Relaxed structures from a DFT study of Ru(CO)5 adsorbed on Ru(0001) precovered with 10.1 H per nm²

They can include metastable forms and reference structures, such as a clean host or a free molecule. Learned potentials proposed many of the starting structures, and made any amorphous part.

A slab (C5H16O5Ru101), relaxed in rev-vdW-DF2 with the first 50 atoms held:
127
Lattice="13.5531 0 0 -6.7765 11.7373 0 0 0 25" pbc="T T F"
Ru 0 1.565 6
Ru 2.711 1.565 6
Ru 5.421 1.565 6
Ru 8.132 1.565 6
Ru 10.842 1.565 6
Ru -1.355 3.912 6
Ru 1.355 3.912 6
Ru 4.066 3.912 6
Ru 6.777 3.912 6
Ru 9.487 3.912 6
Ru -2.711 6.26 6
Ru 0 6.26 6
Ru 2.711 6.26 6
Ru 5.421 6.26 6
Ru 8.132 6.26 6
Ru -4.066 8.607 6
Ru -1.355 8.607 6
Ru 1.355 8.607 6
Ru 4.066 8.607 6
Ru 6.776 8.607 6
Ru -5.421 10.955 6
Ru -2.711 10.955 6
Ru 0 10.955 6
Ru 2.711 10.955 6
Ru 5.421 10.955 6
Ru 1.355 0.782 8.138
Ru 4.066 0.782 8.138
Ru 6.777 0.782 8.138
Ru 9.487 0.782 8.138
Ru 12.198 0.782 8.138
Ru 0 3.13 8.138
Ru 2.711 3.13 8.138
Ru 5.421 3.13 8.138
Ru 8.132 3.13 8.138
Ru 10.843 3.13 8.138
Ru -1.355 5.477 8.138
Ru 1.355 5.477 8.138
Ru 4.066 5.477 8.138
Ru 6.777 5.477 8.138
Ru 9.487 5.477 8.138
Ru -2.711 7.825 8.138
Ru 0 7.825 8.138
Ru 2.711 7.825 8.138
Ru 5.421 7.825 8.138
Ru 8.132 7.825 8.138
Ru -4.066 10.172 8.138
Ru -1.355 10.172 8.138
Ru 1.355 10.172 8.138
Ru 4.066 10.172 8.138
Ru 6.777 10.172 8.138
Ru 10.833 1.565 10.248
Ru 4.074 8.594 10.235
Ru 2.709 10.946 10.217
Ru 5.423 10.959 10.239
Ru -0.007 1.563 10.265
Ru 2.711 1.565 10.275
Ru 5.424 1.56 10.27
Ru 8.136 1.566 10.258
Ru -1.359 3.911 10.273
Ru 1.358 3.911 10.265
Ru 4.068 3.908 10.272
Ru 6.788 3.914 10.279
Ru 9.488 3.913 10.268
Ru -2.707 6.262 10.261
Ru 0.002 6.26 10.261
Ru 2.716 6.257 10.251
Ru 5.422 6.259 10.257
Ru 8.134 6.268 10.268
Ru -4.06 8.602 10.257
Ru -1.352 8.608 10.263
Ru 1.354 8.617 10.268
Ru 6.779 8.604 10.272
Ru -2.707 10.95 10.27
Ru -5.412 10.956 10.261
Ru 0.011 10.958 10.274
Ru 6.783 0.806 12.34
Ru 8.112 3.122 12.345
Ru 4.057 10.168 12.341
Ru 1.373 0.771 12.352
Ru 4.087 0.794 12.391
Ru 9.45 0.816 12.417
Ru 12.187 0.812 12.4
Ru 0.004 3.115 12.387
Ru 2.724 3.134 12.393
Ru 5.434 3.123 12.361
Ru 10.853 3.134 12.357
Ru -1.35 5.484 12.383
Ru 1.375 5.49 12.386
Ru 4.065 5.455 12.352
Ru 6.766 5.476 12.396
Ru 9.485 5.467 12.392
Ru -2.723 7.837 12.39
Ru 0.02 7.835 12.383
Ru 2.707 7.813 12.381
Ru 5.421 7.818 12.403
Ru 8.121 7.847 12.36
Ru -4.076 10.168 12.357
Ru -1.34 10.184 12.39
Ru 1.393 10.211 12.389
Ru 6.82 10.181 12.35
H 5.446 0.012 13.434
H 1.345 2.337 13.422
H 4.081 2.338 13.437
H 0.012 4.701 13.411
H 2.707 4.712 13.439
H 5.442 4.705 13.433
H 8.126 4.71 13.426
H 10.821 4.687 13.43
H -4.067 7.058 13.417
H -1.353 7.054 13.414
H -2.717 9.384 13.424
H 0.028 9.404 13.4
H -4.096 11.711 13.424
H -1.341 2.342 13.462
H 1.372 7.064 13.46
H 6.76 7.091 13.456
C 4.034 8.562 13.754
C 5.328 11.138 13.854
C 9.219 1.18 14.391
O 6.283 10.61 14.461
Ru 3.182 11.017 14.667
O 3.91 8.818 14.955
O 8.81 2.053 15.089
C 1.495 10.557 15.426
O 0.543 10.289 16.019
C 3.942 11.61 16.331
O 11.168 0.286 17.302

A slab (C5H16O5Ru101), relaxed in rev-vdW-DF2 with the first 50 atoms held:
127
Lattice="13.5531 0 0 -6.7765 11.7373 0 0 0 25" pbc="T T F"
Ru 0 1.565 6
Ru 2.711 1.565 6
Ru 5.421 1.565 6
Ru 8.132 1.565 6
Ru 10.842 1.565 6
Ru -1.355 3.912 6
Ru 1.355 3.912 6
Ru 4.066 3.912 6
Ru 6.777 3.912 6
Ru 9.487 3.912 6
Ru -2.711 6.26 6
Ru 0 6.26 6
Ru 2.711 6.26 6
Ru 5.421 6.26 6
Ru 8.132 6.26 6
Ru -4.066 8.607 6
Ru -1.355 8.607 6
Ru 1.355 8.607 6
Ru 4.066 8.607 6
Ru 6.776 8.607 6
Ru -5.421 10.955 6
Ru -2.711 10.955 6
Ru 0 10.955 6
Ru 2.711 10.955 6
Ru 5.421 10.955 6
Ru 1.355 0.782 8.138
Ru 4.066 0.782 8.138
Ru 6.777 0.782 8.138
Ru 9.487 0.782 8.138
Ru 12.198 0.782 8.138
Ru 0 3.13 8.138
Ru 2.711 3.13 8.138
Ru 5.421 3.13 8.138
Ru 8.132 3.13 8.138
Ru 10.843 3.13 8.138
Ru -1.355 5.477 8.138
Ru 1.355 5.477 8.138
Ru 4.066 5.477 8.138
Ru 6.777 5.477 8.138
Ru 9.487 5.477 8.138
Ru -2.711 7.825 8.138
Ru 0 7.825 8.138
Ru 2.711 7.825 8.138
Ru 5.421 7.825 8.138
Ru 8.132 7.825 8.138
Ru -4.066 10.172 8.138
Ru -1.355 10.172 8.138
Ru 1.355 10.172 8.138
Ru 4.066 10.172 8.138
Ru 6.777 10.172 8.138
Ru 4.068 8.58 10.214
Ru 2.707 10.955 10.226
Ru 5.437 10.959 10.237
Ru -0.009 1.567 10.267
Ru 2.71 1.563 10.275
Ru 5.431 1.56 10.282
Ru 8.136 1.558 10.257
Ru 10.83 1.567 10.252
Ru -1.36 3.908 10.276
Ru 1.356 3.91 10.262
Ru 4.068 3.911 10.269
Ru 6.789 3.912 10.281
Ru 9.493 3.914 10.256
Ru -2.709 6.259 10.259
Ru 0 6.265 10.275
Ru 2.715 6.259 10.253
Ru 5.423 6.259 10.258
Ru 8.132 6.268 10.271
Ru -4.063 8.601 10.257
Ru -1.348 8.609 10.255
Ru 1.361 8.617 10.263
Ru 6.78 8.606 10.279
Ru -2.703 10.946 10.284
Ru -5.412 10.955 10.258
Ru 0.011 10.956 10.255
Ru 4.064 10.163 12.269
Ru 1.371 0.771 12.351
Ru 4.066 0.784 12.391
Ru 6.793 0.782 12.364
Ru 9.482 0.807 12.412
Ru 12.198 0.766 12.418
Ru 0.009 3.122 12.387
Ru 2.724 3.131 12.391
Ru 5.422 3.131 12.392
Ru 8.136 3.13 12.355
Ru 10.843 3.126 12.358
Ru -1.35 5.483 12.387
Ru 1.372 5.479 12.387
Ru 4.068 5.46 12.353
Ru 6.763 5.492 12.396
Ru 9.484 5.464 12.388
Ru -2.71 7.843 12.387
Ru 0.011 7.83 12.357
Ru 2.709 7.818 12.39
Ru 5.416 7.831 12.404
Ru 8.122 7.844 12.362
Ru -4.077 10.168 12.358
Ru -1.348 10.179 12.36
Ru 6.811 10.191 12.351
Ru 1.345 10.187 12.493
H -1.334 2.337 13.431
H 1.346 2.337 13.421
H 4.067 2.345 13.442
H 6.783 2.337 13.415
H 0.008 4.704 13.421
H 2.707 4.715 13.436
H 5.419 4.72 13.437
H 8.142 4.71 13.423
H 10.825 4.691 13.428
H 1.381 7.047 13.447
H -4.057 7.055 13.409
H -1.358 7.063 13.419
H -2.708 9.373 13.426
H -4.101 11.709 13.432
H -1.344 11.73 13.418
H 6.752 7.099 13.458
C 4.038 8.632 13.737
C 5.47 11.272 14.065
C 0.925 9.967 14.333
C 9.547 1.174 14.523
O 6.44 10.649 14.516
Ru 3.559 11.098 14.626
O 3.946 8.928 14.941
O 9.151 2.091 15.159
O 0.575 9.794 15.429
C 3.787 11.419 16.513
O 4.014 11.646 17.617

A slab (C5H16O5Ru101), relaxed in rev-vdW-DF2 with the first 50 atoms held:
127
Lattice="13.5531 0 0 -6.7765 11.7373 0 0 0 25" pbc="T T F"
Ru 0 1.565 6
Ru 2.711 1.565 6
Ru 5.421 1.565 6
Ru 8.132 1.565 6
Ru 10.842 1.565 6
Ru -1.355 3.912 6
Ru 1.355 3.912 6
Ru 4.066 3.912 6
Ru 6.777 3.912 6
Ru 9.487 3.912 6
Ru -2.711 6.26 6
Ru 0 6.26 6
Ru 2.711 6.26 6
Ru 5.421 6.26 6
Ru 8.132 6.26 6
Ru -4.066 8.607 6
Ru -1.355 8.607 6
Ru 1.355 8.607 6
Ru 4.066 8.607 6
Ru 6.776 8.607 6
Ru -5.421 10.955 6
Ru -2.711 10.955 6
Ru 0 10.955 6
Ru 2.711 10.955 6
Ru 5.421 10.955 6
Ru 1.355 0.782 8.138
Ru 4.066 0.782 8.138
Ru 6.777 0.782 8.138
Ru 9.487 0.782 8.138
Ru 12.198 0.782 8.138
Ru 0 3.13 8.138
Ru 2.711 3.13 8.138
Ru 5.421 3.13 8.138
Ru 8.132 3.13 8.138
Ru 10.843 3.13 8.138
Ru -1.355 5.477 8.138
Ru 1.355 5.477 8.138
Ru 4.066 5.477 8.138
Ru 6.777 5.477 8.138
Ru 9.487 5.477 8.138
Ru -2.711 7.825 8.138
Ru 0 7.825 8.138
Ru 2.711 7.825 8.138
Ru 5.421 7.825 8.138
Ru 8.132 7.825 8.138
Ru -4.066 10.172 8.138
Ru -1.355 10.172 8.138
Ru 1.355 10.172 8.138
Ru 4.066 10.172 8.138
Ru 6.777 10.172 8.138
Ru 2.713 6.259 10.249
Ru 4.074 8.593 10.235
Ru 2.705 10.949 10.216
Ru 5.425 10.959 10.239
Ru -0.007 1.565 10.265
Ru 2.71 1.564 10.269
Ru 5.427 1.561 10.27
Ru 8.136 1.568 10.263
Ru 10.829 1.564 10.252
Ru -1.358 3.911 10.275
Ru 1.359 3.911 10.267
Ru 4.067 3.913 10.26
Ru 6.787 3.912 10.286
Ru 9.492 3.914 10.26
Ru -2.707 6.263 10.261
Ru 0.002 6.26 10.261
Ru 5.423 6.26 10.257
Ru 8.131 6.269 10.272
Ru -4.06 8.604 10.259
Ru -1.352 8.609 10.263
Ru 1.355 8.619 10.269
Ru 6.779 8.606 10.272
Ru -5.413 10.955 10.26
Ru -2.708 10.954 10.277
Ru 0.012 10.952 10.268
Ru 4.066 5.442 12.349
Ru 4.059 10.17 12.34
Ru 6.822 10.182 12.348
Ru 1.388 0.783 12.35
Ru 4.068 0.813 12.367
Ru 6.772 0.795 12.363
Ru 9.454 0.819 12.432
Ru 12.192 0.813 12.398
Ru 0.006 3.121 12.389
Ru 2.746 3.119 12.365
Ru 5.394 3.121 12.366
Ru 8.133 3.14 12.358
Ru 10.849 3.132 12.36
Ru -1.349 5.486 12.384
Ru 1.372 5.49 12.387
Ru 6.768 5.494 12.398
Ru 9.482 5.47 12.388
Ru -2.721 7.839 12.39
Ru 0.021 7.839 12.384
Ru 2.706 7.813 12.379
Ru 5.42 7.82 12.402
Ru 8.12 7.849 12.361
Ru -4.071 10.166 12.359
Ru -1.345 10.186 12.389
Ru 1.398 10.221 12.391
H 5.446 0.013 13.428
H 1.363 2.33 13.417
H 6.748 2.333 13.41
H 0.014 4.702 13.417
H 2.722 4.704 13.428
H 5.403 4.707 13.429
H 8.138 4.714 13.431
H 10.826 4.694 13.426
H -4.064 7.058 13.415
H -1.351 7.056 13.415
H -2.716 9.386 13.429
H 0.034 9.408 13.398
H -4.1 11.731 13.427
H -1.335 2.343 13.46
H 1.372 7.061 13.46
H 6.757 7.092 13.462
C 4.033 8.561 13.751
C 5.348 11.133 13.85
C 9.372 1.219 14.422
O 6.304 10.607 14.459
Ru 3.205 11.009 14.672
O 3.902 8.814 14.953
O 9.089 2.118 15.145
C 1.496 10.637 15.429
O 0.522 10.437 16.013
C 3.982 11.569 16.342
O 11.22 0.239 17.31

A slab (C5H16O5Ru101), relaxed in rev-vdW-DF2 with the first 50 atoms held:
127
Lattice="13.5531 0 0 -6.7765 11.7373 0 0 0 25" pbc="T T F"
Ru 0 1.565 6
Ru 2.711 1.565 6
Ru 5.421 1.565 6
Ru 8.132 1.565 6
Ru 10.842 1.565 6
Ru -1.355 3.912 6
Ru 1.355 3.912 6
Ru 4.066 3.912 6
Ru 6.777 3.912 6
Ru 9.487 3.912 6
Ru -2.711 6.26 6
Ru 0 6.26 6
Ru 2.711 6.26 6
Ru 5.421 6.26 6
Ru 8.132 6.26 6
Ru -4.066 8.607 6
Ru -1.355 8.607 6
Ru 1.355 8.607 6
Ru 4.066 8.607 6
Ru 6.776 8.607 6
Ru -5.421 10.955 6
Ru -2.711 10.955 6
Ru 0 10.955 6
Ru 2.711 10.955 6
Ru 5.421 10.955 6
Ru 1.355 0.782 8.138
Ru 4.066 0.782 8.138
Ru 6.777 0.782 8.138
Ru 9.487 0.782 8.138
Ru 12.198 0.782 8.138
Ru 0 3.13 8.138
Ru 2.711 3.13 8.138
Ru 5.421 3.13 8.138
Ru 8.132 3.13 8.138
Ru 10.843 3.13 8.138
Ru -1.355 5.477 8.138
Ru 1.355 5.477 8.138
Ru 4.066 5.477 8.138
Ru 6.777 5.477 8.138
Ru 9.487 5.477 8.138
Ru -2.711 7.825 8.138
Ru 0 7.825 8.138
Ru 2.711 7.825 8.138
Ru 5.421 7.825 8.138
Ru 8.132 7.825 8.138
Ru -4.066 10.172 8.138
Ru -1.355 10.172 8.138
Ru 1.355 10.172 8.138
Ru 4.066 10.172 8.138
Ru 6.777 10.172 8.138
Ru 4.074 8.594 10.235
Ru 2.707 10.948 10.217
Ru 5.425 10.964 10.244
Ru -0.006 1.562 10.266
Ru 2.711 1.565 10.276
Ru 5.425 1.56 10.275
Ru 8.135 1.567 10.263
Ru 10.831 1.562 10.251
Ru -1.36 3.911 10.27
Ru 1.355 3.914 10.266
Ru 4.065 3.91 10.269
Ru 6.788 3.912 10.282
Ru 9.495 3.914 10.261
Ru -2.708 6.262 10.259
Ru 0.003 6.261 10.259
Ru 2.714 6.258 10.251
Ru 5.421 6.259 10.257
Ru 8.133 6.268 10.271
Ru -4.059 8.602 10.256
Ru -1.352 8.607 10.262
Ru 1.355 8.617 10.269
Ru 6.779 8.604 10.27
Ru -5.413 10.954 10.26
Ru -2.708 10.952 10.271
Ru 0.013 10.952 10.269
Ru 10.873 3.12 12.343
Ru 4.06 10.171 12.341
Ru 6.821 10.172 12.347
Ru 1.361 0.78 12.351
Ru 4.067 0.785 12.392
Ru 6.789 0.786 12.363
Ru 9.465 0.827 12.428
Ru 12.195 0.839 12.398
Ru -0.016 3.107 12.362
Ru 2.716 3.132 12.392
Ru 5.417 3.134 12.392
Ru 8.126 3.14 12.353
Ru -1.351 5.465 12.385
Ru 1.379 5.492 12.389
Ru 4.066 5.459 12.351
Ru 6.764 5.495 12.396
Ru 9.482 5.466 12.392
Ru -2.721 7.836 12.388
Ru 0.021 7.839 12.382
Ru 2.708 7.816 12.383
Ru 5.42 7.819 12.402
Ru 8.123 7.847 12.36
Ru -4.073 10.168 12.357
Ru -1.342 10.187 12.389
Ru 1.4 10.22 12.39
H 1.318 2.326 13.423
H 4.06 2.348 13.439
H 6.768 2.337 13.416
H -0.002 4.696 13.408
H 2.702 4.712 13.438
H 5.422 4.716 13.435
H 8.141 4.717 13.429
H 10.844 4.687 13.427
H -1.353 7.049 13.404
H -4.062 7.055 13.416
H -2.713 9.383 13.423
H 0.026 9.406 13.398
H -4.101 11.71 13.425
H -1.33 11.725 13.434
H 1.367 7.064 13.46
H 6.761 7.097 13.462
C 4.037 8.567 13.754
C 5.375 11.134 13.83
C 9.425 1.248 14.415
O 6.32 10.596 14.45
Ru 3.236 11.036 14.671
O 3.919 8.822 14.956
O 9.161 2.156 15.134
C 1.528 10.641 15.414
O 0.556 10.419 15.995
C 3.99 11.57 16.361
O 11.212 0.216 17.346

A slab (H16Ru100), relaxed in rev-vdW-DF2 with the first 50 atoms held:
116
Lattice="13.5531 0 0 -6.7765 11.7373 0 0 0 25" pbc="T T F"
Ru 0 1.565 6
Ru 2.711 1.565 6
Ru 5.421 1.565 6
Ru 8.132 1.565 6
Ru 10.842 1.565 6
Ru -1.355 3.912 6
Ru 1.355 3.912 6
Ru 4.066 3.912 6
Ru 6.777 3.912 6
Ru 9.487 3.912 6
Ru -2.711 6.26 6
Ru 0 6.26 6
Ru 2.711 6.26 6
Ru 5.421 6.26 6
Ru 8.132 6.26 6
Ru -4.066 8.607 6
Ru -1.355 8.607 6
Ru 1.355 8.607 6
Ru 4.066 8.607 6
Ru 6.776 8.607 6
Ru -5.421 10.955 6
Ru -2.711 10.955 6
Ru 0 10.955 6
Ru 2.711 10.955 6
Ru 5.421 10.955 6
Ru 1.355 0.782 8.138
Ru 4.066 0.782 8.138
Ru 6.777 0.782 8.138
Ru 9.487 0.782 8.138
Ru 12.198 0.782 8.138
Ru 0 3.13 8.138
Ru 2.711 3.13 8.138
Ru 5.421 3.13 8.138
Ru 8.132 3.13 8.138
Ru 10.843 3.13 8.138
Ru -1.355 5.477 8.138
Ru 1.355 5.477 8.138
Ru 4.066 5.477 8.138
Ru 6.777 5.477 8.138
Ru 9.487 5.477 8.138
Ru -2.711 7.825 8.138
Ru 0 7.825 8.138
Ru 2.711 7.825 8.138
Ru 5.421 7.825 8.138
Ru 8.132 7.825 8.138
Ru -4.066 10.172 8.138
Ru -1.355 10.172 8.138
Ru 1.355 10.172 8.138
Ru 4.066 10.172 8.138
Ru 6.777 10.172 8.138
Ru -0.003 1.566 10.262
Ru 2.71 1.565 10.263
Ru 5.425 1.563 10.265
Ru 8.136 1.564 10.256
Ru 10.845 1.56 10.266
Ru -1.354 3.911 10.269
Ru 1.358 3.909 10.27
Ru 4.068 3.913 10.265
Ru 6.778 3.91 10.274
Ru 9.488 3.913 10.259
Ru -2.709 6.259 10.261
Ru 0.001 6.259 10.267
Ru 2.709 6.26 10.261
Ru 5.423 6.261 10.264
Ru 8.13 6.261 10.268
Ru -4.063 8.606 10.258
Ru -1.352 8.609 10.264
Ru 1.361 8.607 10.272
Ru 4.066 8.613 10.251
Ru 6.772 8.609 10.267
Ru 0.004 10.949 10.262
Ru 5.421 10.948 10.259
Ru -5.422 10.954 10.256
Ru -2.71 10.957 10.274
Ru 2.717 10.957 10.259
Ru 9.483 0.774 12.324
Ru 12.187 0.751 12.341
Ru 2.748 7.838 12.341
Ru 5.401 7.85 12.34
Ru 1.394 10.189 12.345
Ru 4.062 10.173 12.322
Ru 6.775 10.179 12.323
Ru 1.352 0.766 12.359
Ru 4.069 0.812 12.368
Ru 6.796 0.786 12.362
Ru -0.001 3.111 12.393
Ru 2.744 3.109 12.369
Ru 5.396 3.114 12.371
Ru 8.154 3.101 12.365
Ru 10.825 3.095 12.368
Ru -1.352 5.476 12.389
Ru 1.374 5.486 12.393
Ru 4.068 5.477 12.359
Ru 6.763 5.487 12.394
Ru 9.485 5.456 12.389
Ru -2.728 7.835 12.388
Ru 0.022 7.838 12.396
Ru 8.113 7.861 12.367
Ru -4.099 10.168 12.365
Ru -1.339 10.186 12.392
H 5.442 0.012 13.421
H 1.353 2.319 13.417
H 6.806 2.315 13.424
H 12.17 2.302 13.421
H 0.001 4.694 13.42
H 2.724 4.706 13.424
H 5.406 4.71 13.428
H 8.143 4.685 13.419
H 10.828 4.681 13.42
H -1.357 7.05 13.414
H -4.075 7.059 13.411
H 1.379 7.061 13.424
H 6.753 7.09 13.418
H -2.731 9.387 13.415
H 0.026 9.406 13.423
H -4.111 11.725 13.423
